Relaxed surfaces of Bi3GeS6 (Cmc21)

Miller indices refer to the conventional cell with roughly a = 11.1 Å, b = 14.0 Å, c = 6.7 Å. A slab's termination, or an adsorbate's site, needn't be the most stable one. Unless it was free, the lattice is the bulk crystal's, which may come from another functional.

A (130) slab (30 Bi, 10 Ge and 60 S atoms), relaxed in r2SCAN+rVV10:
100
Lattice="6.5848 0 0 0 17.9333 0 0 0 35.2995" pbc="T T F"
S 0.729 7.62 7.402
S 5.276 16.305 7.37
Bi 6.468 0.875 8.015
Bi 6.274 9.926 8.141
S 3.689 5.658 8.227
Bi 2.612 16.871 8.342
S 4.758 12.794 8.353
S 0.495 3.693 8.502
S 1.489 14.377 8.542
S 3.735 1.642 8.825
Ge 2.781 7.92 8.83
Ge 5.889 14.652 8.778
Bi 6.09 6.127 9.331
S 1.621 10.641 9.64
Bi 2.654 3.83 9.879
S 5.092 8.799 10.114
S 0.103 0.129 10.368
Bi 3.229 13.072 10.619
S 5.126 15.049 10.872
Bi 4.103 17.826 10.884
S 1.832 7.27 10.996
S 4.794 5.266 11.679
Bi 0.395 9.682 11.893
S 1.923 15.453 12.035
S 5.006 11.704 12.259
S 1.417 3.944 12.825
S 1.715 11.995 12.996
S 4.932 1.977 13.129
Ge 5.835 3.988 13.173
Bi 6.525 13.967 13.302
Bi 2.981 6.564 13.355
S 4.932 8.385 13.623
Ge 2.726 16.252 13.948
S 1.701 0.321 13.983
S 4.901 16.437 14.022
S 1.65 8.708 14.49
Bi 3.609 10.795 14.467
Bi 3.008 2.467 14.909
S 5.079 4.902 15.074
S 1.583 14.998 15.416
S 4.899 13.094 15.704
Bi 6.298 7.621 15.904
S 1.73 5.372 16.194
Bi 6.552 17.461 16.312
S 4.728 1.514 16.723
S 4.892 9.792 17.03
S 1.502 11.649 17.007
Ge 5.913 11.778 17.223
S 1.406 1.725 17.348
Bi 6.29 3.775 17.575
Bi 2.998 14.158 17.725
S 4.698 16.209 17.952
Ge 2.62 6.156 18.077
S 4.794 6.284 18.293
S 1.6 8.141 18.27
S 1.436 16.42 18.577
Bi 3.26 0.473 18.988
S 5.022 12.562 19.105
Bi 3.006 10.312 19.395
S 1.606 4.839 19.595
S 4.875 2.935 19.884
S 1.787 13.032 20.225
Bi 6.3 15.466 20.391
Bi 0.317 7.139 20.833
S 4.942 9.225 20.809
S 1.609 1.496 21.277
S 4.994 17.612 21.316
Ge 6.019 1.681 21.351
S 1.639 9.548 21.676
Bi 6.273 11.37 21.944
Bi 3.233 3.966 21.997
Ge 2.542 13.946 22.126
S 1.64 15.956 22.171
S 5.008 5.938 22.304
S 4.709 13.989 22.475
S 1.713 6.23 23.04
S 5.215 2.481 23.265
Bi 3.688 8.251 23.406
S 1.501 12.667 23.62
S 5.125 10.663 24.304
Bi 0.811 0.107 24.415
S 1.833 2.884 24.427
Bi 6.521 4.861 24.681
S 3.395 17.804 24.932
S 1.8 9.134 25.185
Bi 5.947 14.104 25.42
S 4.913 7.293 25.66
Bi 2.797 11.806 25.969
Ge 2.597 3.281 26.521
Ge 6.074 10.013 26.47
S 0.443 16.292 26.474
S 4.781 3.556 26.757
S 3.787 14.24 26.797
S 1.466 5.139 26.947
Bi 5.904 1.062 26.957
S 0.397 12.275 27.073
Bi 2.982 8.007 27.159
Bi 3.175 17.058 27.284
S 1.984 1.629 27.93
S 4.021 10.314 27.897

A (312) slab (30 Bi, 10 Ge and 60 S atoms), relaxed in r2SCAN+rVV10 with the first 33 atoms held:
100
Lattice="11.0101 0 0 0.8631 18.8166 0 0 0 25.8818" pbc="T T F"
S 10.407 17.091 10.847
Bi 8.94 5.567 10.935
S 5.703 14.569 10.894
S 6.067 4.192 11.117
Ge 3.915 15.922 11.097
Bi 1.243 8.367 11.217
S 8.193 11.873 11.306
S 0.671 5.46 11.405
S 4.878 17.961 11.355
Ge 6.919 2.335 12.061
Bi 1.637 12.551 12.539
S 9.013 3 12.636
S 5.669 9.316 12.686
S 2.419 15.439 12.655
Bi 5.276 6.567 12.875
Bi 2.901 1.08 13.015
S 11.277 10.254 13.038
S 7.965 16.605 13.13
S 0.308 0.27 13.171
Bi 8.599 9.355 13.159
S 3.302 4.098 13.31
S 8.007 6.621 13.263
Bi 7.403 13.913 13.351
Ge 1.515 5.451 13.513
S 4.53 12.539 13.533
Bi 10.716 16.713 13.632
S 5.792 1.403 13.722
S 2.478 7.491 13.77
S 10.144 13.807 13.821
Ge 5.382 10.681 14.477
Bi 10.246 2.081 14.955
S 11.029 4.969 15.07
S 7.475 11.347 15.051
Ge 10.496 4.743 7.346
S 9.414 11.54 7.823
S 1.555 5.229 7.879
S 4.401 11.961 7.887
S 6.344 17.371 7.99
S 4.185 2.612 8.152
Bi 9.462 8.98 8.158
Bi 5.826 14.894 8.177
S 1.159 18.773 8.233
Ge 5.313 7.428 8.346
S 1.097 8.932 8.351
S 7.322 6.056 8.507
Bi 1.854 11.496 8.495
Bi 6.825 3.417 8.608
Bi 11.66 16.288 8.642
S 8.541 14.742 8.831
Bi 3.124 0.236 8.884
S 9.646 3.386 9.007
S 3.193 15.727 8.962
S 6.649 9.135 9.272
Ge 9.322 12.798 9.666
Bi 2.95 4.354 9.927
Bi 5.458 11.231 10.16
S 11.43 13.401 10.177
S 7.162 1.018 10.26
S 4.069 6.956 10.323
Bi 7.715 17.053 10.519
Bi 10.282 1 10.637
S 1.834 1.916 10.589
S 9.57 8.257 10.657
S 2.832 10.744 10.792
S 4.193 17.731 15.012
S 9.62 18.678 15.26
S 9.733 8.465 15.476
Bi 3.559 14.557 15.537
S 5.606 6.307 15.593
S 1.747 12.472 15.573
S 6.45 14.908 15.602
S 2.371 2.15 15.738
Bi 7.133 17.774 15.801
Ge 11 13.818 15.911
Bi 5.131 3.348 16.058
S 1.002 15.812 16.082
Bi 1.113 9.292 16.25
S 4.342 9.899 16.268
S 7.852 3.417 16.362
Bi 8.361 6.231 16.42
Ge 3.14 0.301 16.756
S 5.231 0.98 17.386
Bi 1.224 4.498 17.418
Bi 11.639 18.358 17.448
S 1.967 7.102 17.491
S 9.652 13.125 17.479
Bi 8.565 10.016 17.55
S 10.618 2.205 17.865
Bi 4.594 6.917 17.857
S 4.169 13.949 18.022
Bi 7.407 14.484 17.968
S 8.28 16.865 17.975
S 4.384 4.407 18.376
S 7.45 7.757 18.353
S 11.061 9.979 18.445
S 9.991 5.385 18.48
Bi 4.431 11.453 18.479
S 3.051 18.299 18.511
Ge 8.688 3.326 18.639
S 6.801 11.517 19.167

A (112) slab (24 Bi, 8 Ge and 48 S atoms), relaxed in r2SCAN+rVV10 with the first 31 atoms held:
80
Lattice="8.824 0 0 3.8368 18.4415 0 0 0 26.4801" pbc="T T F"
S 5.868 3.838 11.139
S 3.314 11.772 11.349
Bi 7.036 15.362 11.326
Ge 7.515 5.35 11.398
S 6.793 12.314 11.424
Bi 11.609 16.497 11.55
S 2.997 1.575 11.664
S 8.012 0.822 11.897
Bi 3.002 4.557 11.932
S 9.34 9.601 12.066
S 5.568 9.146 12.353
Bi 9.659 12.307 12.494
Ge 5.146 11.36 12.625
S 9.011 17.214 12.794
S 5.239 16.684 12.883
Bi 5.624 1.502 13.099
S 2.73 7.021 13.052
S 7.745 6.306 13.381
S 11.265 14.588 13.797
Bi 1.052 0.806 14.023
S 7.786 14.234 14.215
S 1.396 3.727 14.425
Bi 5.118 7.317 14.401
S 4.875 4.269 14.499
Ge 9.433 15.746 14.473
Bi 9.691 8.452 14.625
S 4.916 11.971 14.74
S 9.931 11.218 14.972
Bi 4.921 14.953 15.007
S 7.422 1.555 15.141
S 3.65 1.101 15.428
S 7.693 3.759 7.414
S 11.073 11.935 7.864
S 7.669 11.952 8.065
Ge 9.414 13.583 8.122
S 1.507 1.326 8.24
Bi 4.902 16.904 8.175
S 5.006 1.799 8.395
Bi 5.545 4.45 8.467
S 9.914 8.729 8.634
Bi 9.598 6.172 8.671
S 4.966 9.611 8.773
Bi 4.542 12.186 8.882
S 11.292 17.505 8.858
Bi 7.854 1.692 9.253
S 7.496 17.166 9.333
Ge 3.292 0.93 9.559
S 3.267 6.164 9.739
S 7.086 6.734 9.717
Bi 7.539 9.96 9.731
S 4.645 15.017 9.95
S 9.591 14.285 10.486
Bi 2.974 8.8 10.68
S 9.34 4.201 10.79
Ge 3.201 3.286 15.609
S 7.159 9.158 15.761
Bi 7.432 4.483 15.883
S 3.42 8.777 15.934
S 4.408 17.408 16.032
Bi 7.268 11.835 16.348
S 9.496 16.738 16.409
S 9.299 6.534 16.864
S 5.917 6.294 17.071
Bi 2.659 11.359 17.189
S 3.262 14.226 17.411
Bi 7.619 0.553 17.642
S 6.706 14.79 17.553
Bi 6.575 17.947 17.608
S 3 3.935 17.692
Ge 7.51 7.928 17.8
Bi 2.73 7.396 17.979
S 7.233 3.196 18.282
S 5.477 11.502 18.274
S 9.201 12.295 18.35
Bi 9.548 14.811 18.299
S 1.095 1.01 18.82
S 10.492 9.454 18.87
Ge 5.128 13.712 19.006
S 4.889 0.578 19.141
Bi 4.855 3.056 19.293

A (221) slab (18 Bi, 6 Ge and 36 S atoms), relaxed in r2SCAN+rVV10 with the first 22 atoms held:
60
Lattice="8.824 0 0 1.9184 15.7359 0 0 0 25.3595" pbc="T T F"
S 8.012 4.782 10.834
S 4.875 9.1 10.921
S 1.396 8.617 11.179
Bi 5.624 6.038 11.41
Ge 7.515 13.668 11.38
S 9.347 12.334 11.511
S 0.812 0.256 11.74
Bi 7.74 9.722 11.792
S 5.868 12.292 12.057
Bi 7.772 2.337 12.175
Bi 3.002 13.339 12.277
S 7.745 15.605 12.425
Ge 3.228 9.032 12.454
Bi 1.052 6.016 12.566
Bi 3.2 1.287 12.659
S 5.174 3.647 12.762
S 7.422 7.278 13.033
S 1.402 3.27 13.145
S 3.65 7.078 13.531
S 2.997 10.766 13.809
S 8.012 10.293 14.438
S 4.875 14.611 14.525
S 9.995 14.628 7.125
Ge 7.234 8.249 7.461
S 1.408 3.265 7.731
S 9.281 6.923 7.819
Bi 5.985 0.117 7.854
S 2.964 10.43 7.897
Bi 8.057 4.677 8.236
S 5.788 6.741 8.596
Bi 10.017 12.33 8.646
Ge 3.573 3.684 8.662
Bi 2.968 7.621 8.943
S 7.609 10.018 8.964
Bi 1.054 0.839 9.074
S 7.048 13.814 9.188
S 7.303 1.748 9.342
Bi 5.034 11.342 9.335
S 3.353 13.487 9.583
S 3.586 1.648 9.904
S 2.956 5.31 10.299
S 10.281 14.219 14.671
S 7.304 2.199 15.043
Ge 5.451 3.436 14.993
S 0.849 5.795 15.331
Bi 7.849 15.066 15.377
S 3.902 1.926 15.526
Bi 5.523 11.602 15.624
S 5.414 5.346 16.024
Bi 7.595 8.241 16.013
Bi 1.404 2.903 16.133
Bi 9.793 11.398 16.107
Ge 3.246 14.58 16.064
Bi 2.938 6.286 16.746
S 7.578 12.888 16.895
S 5.481 9.442 16.966
S 3.577 12.668 17.193
S 1.108 0.503 17.439
S 9.539 9.235 17.456
S 2.355 4.265 18.135

A (131) slab (18 Bi, 6 Ge and 36 S atoms), relaxed in r2SCAN+rVV10 with the first 22 atoms held:
60
Lattice="11.0101 0 0 -1.5963 12.7546 0 0 0 24.8268" pbc="T T F"
S 1.46 8.978 10.469
S 1.998 2.568 10.794
Bi 9.672 7.833 11.057
S 6.942 8.218 11.13
S 9.206 0.31 11.181
Ge 4.091 1.81 11.239
Bi 6.008 5.675 11.38
S 3.267 6.085 11.633
S 2.207 12.43 11.957
Bi 0.874 0.136 12.072
Ge 2.424 8.079 12.318
S 9.384 10.223 12.324
Bi 0.764 4.468 12.41
Bi 6.633 10.734 12.383
Bi 8.109 2.31 12.734
S 5.218 3.083 12.655
S 8.881 5.406 12.741
S 3.92 9.398 13.276
S 0.636 7.451 13.534
S 10.702 2.197 13.551
S 6.995 0.116 14.033
S 5.936 6.46 14.357
S 2.11 9.607 7.199
S 7.746 11.586 7.332
Ge -0.988 10.644 7.448
S 2.749 4.474 7.517
S 4.888 7.211 8.03
Bi 1.846 2.188 8.147
S 10.261 2.446 8.052
Bi 2.339 7.341 8.429
Bi 5.273 4.446 8.491
Ge 9.29 4.602 8.545
S 9.411 8.594 8.51
Bi 6.654 9.259 8.598
Bi 8.195 0.587 8.818
S 4.836 1.655 9.149
S -0.268 12.021 9.222
Bi 2.302 11.278 9.263
S 5.183 11.079 9.878
S 7.753 3.632 10.026
S -0.058 5.509 9.965
S -0.301 12.111 14.678
S 2.287 4.032 14.762
Ge 8.043 5.598 14.782
Bi -0.953 9.474 14.835
S 7.232 10.005 15.075
S 7.694 3.526 15.404
Bi 2.298 12.124 15.534
Bi 4.781 4.53 15.694
Ge 6.498 12.015 15.85
Bi 4.159 8.876 15.95
S 9.189 6.915 16.075
Bi 0.746 1.74 16.299
S 1.721 9.676 16.424
Bi 1.119 5.652 16.517
S 4.694 11.331 17.029
S 9.37 0.439 17.124
S 3.098 0.978 17.305
S 3.666 6.303 17.254
S 0.421 3.771 17.978

A (131) slab with O added as an adsorbate (12 Bi, 4 Ge, 1 O and 24 S atoms), relaxed in RPBE with the first 20 atoms held:
41
Lattice="11.333 0 0 -1.429 13.0668 0 0 0 21.3153" pbc="T T F"
S 4.771 1.287 6.143
Bi 2.315 0.537 6.248
S 10.012 0.635 6.43
S 3.585 7.643 6.386
Ge 5.906 6.797 6.551
S -0.339 5.255 6.681
S 5.183 11.32 7.316
Bi 7.959 11.452 7.375
S 5.373 4.777 7.619
Bi 2.542 5.306 7.565
Ge 5.696 0.208 7.92
S 1.519 2.378 7.917
Bi 10.108 2.966 8.027
Bi 2.462 9.516 7.996
S 7.131 8.156 8.144
Bi 10.036 7.314 8.27
S -0.435 10.554 8.342
S 7.19 1.55 8.96
S 1.378 7.24 9.108
S 2.445 12.66 9.164
S 8.874 5.26 9.652
S 7.95 11.7 10.002
S 3.005 4.39 10.241
S 3.841 9.39 10.232
Bi 5.692 4.327 10.382
Ge 10.077 10.835 10.414
Bi 2.494 1.586 10.512
S 10.756 2.352 10.599
Bi 6.9 8.97 10.662
S 9.591 8.713 11.12
Ge 9.857 4.247 11.539
Bi 7.277 1.022 11.653
S 5.68 6.654 11.818
Bi 3.083 7.309 11.817
S -0.095 12.102 11.772
S 4.855 1.983 12.016
S 7.912 3.533 12.528
Bi 3.171 10.848 12.515
S -0.186 5.42 12.767
S 5.565 11.451 12.866
O 3.101 8.869 13.258

A (131) slab with O added as an adsorbate (12 Bi, 4 Ge, 1 O and 24 S atoms), relaxed in RPBE with the first 20 atoms held:
41
Lattice="11.333 0 0 -1.429 13.0668 0 0 0 21.3153" pbc="T T F"
S 4.771 1.287 6.143
Bi 2.315 0.537 6.248
S 10.012 0.635 6.43
S 3.585 7.643 6.386
Ge 5.906 6.797 6.551
S -0.339 5.255 6.681
S 5.183 11.32 7.316
Bi 7.959 11.452 7.375
S 5.373 4.777 7.619
Bi 2.542 5.306 7.565
Ge 5.696 0.208 7.92
S 1.519 2.378 7.917
Bi 10.108 2.966 8.027
Bi 2.462 9.516 7.996
S 7.131 8.156 8.144
Bi 10.036 7.314 8.27
S -0.435 10.554 8.342
S 7.19 1.55 8.96
S 1.378 7.24 9.108
S 2.445 12.66 9.164
S 8.932 5.323 9.737
S 7.906 11.743 9.96
S 3.105 4.4 10.295
Bi 5.935 4.446 10.402
S 3.645 9.36 10.361
Ge 9.949 10.783 10.353
Bi 2.004 1.502 10.607
Bi 6.632 8.892 10.633
S 10.721 2.416 10.699
S 9.45 8.713 11.115
Bi 2.482 6.611 11.517
Bi 7.742 1.173 11.649
Ge 9.982 4.426 11.602
Bi 3.036 11.741 11.684
S -0.275 12.183 11.738
S 5.567 6.672 11.773
O 4.206 1.147 12.025
S 5.382 2.22 12.391
S 5.429 11.879 12.518
S 0.177 5.627 12.677
S 8.2 3.838 12.791

A (131) slab with O added as an adsorbate (12 Bi, 4 Ge, 1 O and 24 S atoms), relaxed in RPBE with the first 20 atoms held:
41
Lattice="11.333 0 0 -1.429 13.0668 0 0 0 21.3153" pbc="T T F"
S 7.981 3.594 6.214
S 0.016 5.491 6.161
S 5.584 11.527 6.165
S 5.115 1.549 6.693
Bi 3.215 11.889 7.032
Bi 7.66 0.975 7.109
S -0.156 12.239 7.07
Ge 9.928 4.294 7.191
S 5.657 6.424 7.199
Bi 3.044 6.86 7.366
S 9.596 8.73 7.69
S 10.685 2.226 7.988
Bi 6.805 8.858 8.143
Bi 2.125 1.752 8.285
S 3.869 9.303 8.402
Ge 10.037 10.876 8.376
S 3.158 4.348 8.532
Bi 5.884 3.954 8.558
S 7.874 11.619 8.771
S 8.904 5.12 9.164
S 1.453 7.289 9.595
S 2.432 12.635 9.618
S 7.173 1.528 9.86
Bi 10.119 7.1 10.349
S -0.568 10.703 10.545
S 7.29 8.243 10.631
Bi 10.339 2.812 10.832
Bi 2.973 9.78 10.842
S 1.702 2.343 10.892
Ge 5.61 0.231 10.95
S 5.496 4.798 11.197
Bi 2.552 5.424 11.185
Bi 8.304 11.378 11.391
S 5.062 11.285 11.56
S -0.156 5.198 12.057
Ge 6.047 6.826 12.07
S 3.841 7.704 12.335
S 10.282 0.602 12.433
Bi 2.278 0.538 12.674
S 4.753 1.352 12.69
O 6.986 6.879 13.46

A (131) slab with O added as an adsorbate (12 Bi, 4 Ge, 1 O and 24 S atoms), relaxed in RPBE with the first 20 atoms held:
41
Lattice="11.333 0 0 -1.429 13.0668 0 0 0 21.3153" pbc="T T F"
S 7.981 3.594 6.214
S 0.016 5.491 6.161
S 5.584 11.527 6.165
S 5.115 1.549 6.693
Bi 3.215 11.889 7.032
Bi 7.66 0.975 7.109
S -0.156 12.239 7.07
Ge 9.928 4.294 7.191
S 5.657 6.424 7.199
Bi 3.044 6.86 7.366
S 9.596 8.73 7.69
S 10.685 2.226 7.988
Bi 6.805 8.858 8.143
Bi 2.125 1.752 8.285
S 3.869 9.303 8.402
Ge 10.037 10.876 8.376
S 3.158 4.348 8.532
Bi 5.884 3.954 8.558
S 7.874 11.619 8.771
S 8.904 5.12 9.164
S 1.302 7.212 9.555
S 2.366 12.657 9.571
S 7.136 1.529 9.841
Bi 10.108 7.109 10.328
O 4.042 7.148 10.385
S -0.598 10.713 10.554
S 7.225 8.173 10.656
Bi 10.239 2.796 10.795
Ge 5.558 0.166 10.894
S 1.636 2.396 10.885
Bi 2.419 5.316 11.048
Bi 3.313 9.212 11.073
S 5.78 4.675 11.364
Bi 8.274 11.399 11.386
Ge 5.497 6.855 11.457
S 5.089 11.275 11.519
S -0.208 5.178 12.044
S 10.226 0.629 12.431
Bi 2.236 0.64 12.696
S 4.743 1.306 12.661
S 4.684 7.979 13.187

A (131) slab (12 Bi, 4 Ge and 24 S atoms), relaxed in RPBE with the first 20 atoms held:
40
Lattice="11.333 0 0 -1.429 13.0668 0 0 0 21.3153" pbc="T T F"
S 7.981 3.594 6.214
S 0.016 5.491 6.161
S 5.584 11.527 6.165
S 5.115 1.549 6.693
Bi 3.215 11.889 7.032
Bi 7.66 0.975 7.109
S -0.156 12.239 7.07
Ge 9.928 4.294 7.191
S 5.657 6.424 7.199
Bi 3.044 6.86 7.366
S 9.596 8.73 7.69
S 10.685 2.226 7.988
Bi 6.805 8.858 8.143
Bi 2.125 1.752 8.285
S 3.869 9.303 8.402
Ge 10.037 10.876 8.376
S 3.158 4.348 8.532
Bi 5.884 3.954 8.558
S 7.874 11.619 8.771
S 8.904 5.12 9.164
S 2.437 12.666 9.584
S 1.633 7.177 9.766
S 7.163 1.587 9.873
Bi 10.172 7.205 10.175
S -0.577 10.634 10.526
S 7.386 8.222 10.674
Bi 10.117 2.74 10.777
Ge 5.589 0.226 10.934
S 1.547 2.3 10.873
Bi 2.28 5.02 11.222
S 5.514 4.999 11.173
Bi 3.492 9.266 11.231
Ge 5.342 7.233 11.327
Bi 8.273 11.351 11.388
S 5.185 11.386 11.643
S -0.291 5.129 12.021
S 10.211 0.593 12.427
S 4.738 1.447 12.631
Bi 2.253 0.729 12.802
S 4.588 7.799 13.354

A (131) slab with CO added as an adsorbate (12 Bi, 1 C, 4 Ge, 1 O and 24 S atoms), relaxed in RPBE with the first 20 atoms held:
42
Lattice="11.333 0 0 -1.429 13.0668 0 0 0 21.3153" pbc="T T F"
S 4.771 1.287 6.143
Bi 2.315 0.537 6.248
S 10.012 0.635 6.43
S 3.585 7.643 6.386
Ge 5.906 6.797 6.551
S -0.339 5.255 6.681
S 5.183 11.32 7.316
Bi 7.959 11.452 7.375
S 5.373 4.777 7.619
Bi 2.542 5.306 7.565
Ge 5.696 0.208 7.92
S 1.519 2.378 7.917
Bi 10.108 2.966 8.027
Bi 2.462 9.516 7.996
S 7.131 8.156 8.144
Bi 10.036 7.314 8.27
S -0.435 10.554 8.342
S 7.19 1.55 8.96
S 1.378 7.24 9.108
S 2.445 12.66 9.164
S 8.885 5.277 9.691
S 7.945 11.778 9.946
S 3.099 4.426 10.294
Bi 5.93 4.538 10.298
S 3.625 9.312 10.331
Ge 9.963 10.768 10.358
Bi 1.962 1.455 10.582
Bi 6.551 9.027 10.617
S 10.686 2.343 10.707
S 9.416 8.727 11.121
Bi 2.499 6.642 11.509
Ge 9.922 4.362 11.577
Bi 7.525 1.066 11.676
S 5.562 6.701 11.704
S -0.227 12.165 11.735
Bi 3.182 11.865 11.771
S 5.048 1.457 12.274
S 5.617 11.483 12.447
S 0.094 5.59 12.626
S 8.07 3.736 12.666
C 3.212 6.002 14.975
O 3.427 5.63 16.029

A (131) slab with CO added as an adsorbate (12 Bi, 1 C, 4 Ge, 1 O and 24 S atoms), relaxed in RPBE with the first 20 atoms held:
42
Lattice="11.333 0 0 -1.429 13.0668 0 0 0 21.3153" pbc="T T F"
S 4.771 1.287 6.143
Bi 2.315 0.537 6.248
S 10.012 0.635 6.43
S 3.585 7.643 6.386
Ge 5.906 6.797 6.551
S -0.339 5.255 6.681
S 5.183 11.32 7.316
Bi 7.959 11.452 7.375
S 5.373 4.777 7.619
Bi 2.542 5.306 7.565
Ge 5.696 0.208 7.92
S 1.519 2.378 7.917
Bi 10.108 2.966 8.027
Bi 2.462 9.516 7.996
S 7.131 8.156 8.144
Bi 10.036 7.314 8.27
S -0.435 10.554 8.342
S 7.19 1.55 8.96
S 1.378 7.24 9.108
S 2.445 12.66 9.164
S 8.888 5.28 9.69
S 7.945 11.775 9.946
S 3.102 4.428 10.289
Bi 5.936 4.534 10.303
S 3.625 9.304 10.332
Ge 9.963 10.768 10.359
Bi 1.96 1.456 10.579
Bi 6.55 9.027 10.62
S 10.688 2.346 10.707
S 9.417 8.728 11.123
Bi 2.515 6.65 11.495
Ge 9.928 4.368 11.578
Bi 7.545 1.061 11.683
S 5.558 6.697 11.714
S -0.226 12.165 11.734
Bi 3.185 11.873 11.774
S 5.067 1.452 12.279
S 5.618 11.472 12.437
S 0.102 5.596 12.621
S 8.065 3.743 12.654
C 9.789 0.399 14.907
O 10.36 0.187 15.87

A (131) slab with N added as an adsorbate (12 Bi, 4 Ge, 1 N and 24 S atoms), relaxed in RPBE with the first 20 atoms held:
41
Lattice="11.333 0 0 -1.429 13.0668 0 0 0 21.3153" pbc="T T F"
S 7.981 3.594 6.214
S 0.016 5.491 6.161
S 5.584 11.527 6.165
S 5.115 1.549 6.693
Bi 3.215 11.889 7.032
Bi 7.66 0.975 7.109
S -0.156 12.239 7.07
Ge 9.928 4.294 7.191
S 5.657 6.424 7.199
Bi 3.044 6.86 7.366
S 9.596 8.73 7.69
S 10.685 2.226 7.988
Bi 6.805 8.858 8.143
Bi 2.125 1.752 8.285
S 3.869 9.303 8.402
Ge 10.037 10.876 8.376
S 3.158 4.348 8.532
Bi 5.884 3.954 8.558
S 7.874 11.619 8.771
S 8.904 5.12 9.164
S 1.332 7.196 9.523
S 7.525 1.608 9.929
S 2.434 12.589 9.885
Bi 9.984 7.245 10.306
S -0.513 10.525 10.505
Bi 10.171 2.817 10.746
S 7.149 8.215 10.67
S 1.638 2.231 10.808
Bi 2.634 9.497 10.755
N 7.168 0.25 10.862
S 5.545 4.639 11.166
Bi 2.333 5.397 11.207
Bi 7.346 11.779 11.407
Ge 4.037 12.863 11.551
Bi 0.581 12.995 11.986
S -0.252 5.309 12.089
Ge 5.96 6.67 12.175
S 3.578 7.518 12.333
S 4.559 10.809 12.273
S 10.293 0.614 12.374
S 4.322 0.952 13.055

A (131) slab with N added as an adsorbate (12 Bi, 4 Ge, 1 N and 24 S atoms), relaxed in RPBE with the first 20 atoms held:
41
Lattice="11.333 0 0 -1.429 13.0668 0 0 0 21.3153" pbc="T T F"
S 4.771 1.287 6.143
Bi 2.315 0.537 6.248
S 10.012 0.635 6.43
S 3.585 7.643 6.386
Ge 5.906 6.797 6.551
S -0.339 5.255 6.681
S 5.183 11.32 7.316
Bi 7.959 11.452 7.375
S 5.373 4.777 7.619
Bi 2.542 5.306 7.565
Ge 5.696 0.208 7.92
S 1.519 2.378 7.917
Bi 10.108 2.966 8.027
Bi 2.462 9.516 7.996
S 7.131 8.156 8.144
Bi 10.036 7.314 8.27
S -0.435 10.554 8.342
S 7.19 1.55 8.96
S 1.378 7.24 9.108
S 2.445 12.66 9.164
S 8.883 5.34 9.699
S 7.935 11.784 9.96
S 3.098 4.434 10.284
S 3.683 9.289 10.289
Ge 9.95 10.777 10.348
Bi 5.92 4.481 10.386
Bi 6.546 8.879 10.608
Bi 2.237 1.355 10.68
S 10.704 2.46 10.676
S 9.477 8.709 11.076
Ge 9.945 4.419 11.549
Bi 2.45 6.632 11.51
Bi 7.707 1.251 11.679
S 5.593 6.683 11.797
S -0.225 12.118 11.782
Bi 3.021 11.862 11.902
N 4.049 1.023 12.118
S 5.239 2.171 12.388
S 0.12 5.655 12.628
S 5.437 11.944 12.601
S 8.145 3.886 12.759

A (131) slab with OH added as an adsorbate (12 Bi, 4 Ge, 1 H, 1 O and 24 S atoms), relaxed in RPBE with the first 20 atoms held:
42
Lattice="11.333 0 0 -1.429 13.0668 0 0 0 21.3153" pbc="T T F"
S 7.981 3.594 6.214
S 0.016 5.491 6.161
S 5.584 11.527 6.165
S 5.115 1.549 6.693
Bi 3.215 11.889 7.032
Bi 7.66 0.975 7.109
S -0.156 12.239 7.07
Ge 9.928 4.294 7.191
S 5.657 6.424 7.199
Bi 3.044 6.86 7.366
S 9.596 8.73 7.69
S 10.685 2.226 7.988
Bi 6.805 8.858 8.143
Bi 2.125 1.752 8.285
S 3.869 9.303 8.402
Ge 10.037 10.876 8.376
S 3.158 4.348 8.532
Bi 5.884 3.954 8.558
S 7.874 11.619 8.771
S 8.904 5.12 9.164
S 1.467 7.263 9.607
S 2.356 12.661 9.79
S 7.134 1.495 9.908
Bi 10.123 7.087 10.335
S -0.576 10.665 10.557
S 7.266 8.199 10.665
S 1.654 2.32 10.815
Bi 10.354 2.803 10.811
Ge 5.661 0.181 11.019
Bi 2.911 9.657 10.955
S 5.479 4.742 11.158
Bi 2.56 5.351 11.158
Bi 8.217 11.367 11.392
S 5.124 11.231 11.513
S -0.19 5.184 12.079
Ge 6.089 6.745 12.226
Bi 1.02 12.939 12.246
S 10.221 0.566 12.419
S 3.794 7.615 12.417
S 4.711 1.111 12.827
O 1.92 10.935 12.894
H 2.667 11.136 13.489

A (131) slab with OH added as an adsorbate (12 Bi, 4 Ge, 1 H, 1 O and 24 S atoms), relaxed in RPBE with the first 20 atoms held:
42
Lattice="11.333 0 0 -1.429 13.0668 0 0 0 21.3153" pbc="T T F"
S 7.981 3.594 6.214
S 0.016 5.491 6.161
S 5.584 11.527 6.165
S 5.115 1.549 6.693
Bi 3.215 11.889 7.032
Bi 7.66 0.975 7.109
S -0.156 12.239 7.07
Ge 9.928 4.294 7.191
S 5.657 6.424 7.199
Bi 3.044 6.86 7.366
S 9.596 8.73 7.69
S 10.685 2.226 7.988
Bi 6.805 8.858 8.143
Bi 2.125 1.752 8.285
S 3.869 9.303 8.402
Ge 10.037 10.876 8.376
S 3.158 4.348 8.532
Bi 5.884 3.954 8.558
S 7.874 11.619 8.771
S 8.904 5.12 9.164
S 1.404 7.315 9.594
S 2.408 12.69 9.587
S 7.147 1.504 9.905
Bi 10.1 7.125 10.365
S -0.623 10.642 10.575
S 7.241 8.265 10.675
S 1.64 2.444 10.831
Bi 10.278 2.9 10.784
Bi 2.912 9.67 10.802
Ge 5.574 0.215 10.954
Bi 2.619 5.453 11.129
S 5.495 4.816 11.157
Bi 8.223 11.349 11.373
S 5.028 11.278 11.525
S -0.194 5.199 12.049
Ge 6.084 6.813 12.239
S 10.338 0.579 12.401
S 3.785 7.731 12.361
Bi 2.094 0.424 12.53
S 4.659 1.232 12.706
O 1.822 1.541 14.296
H 0.864 1.586 14.469
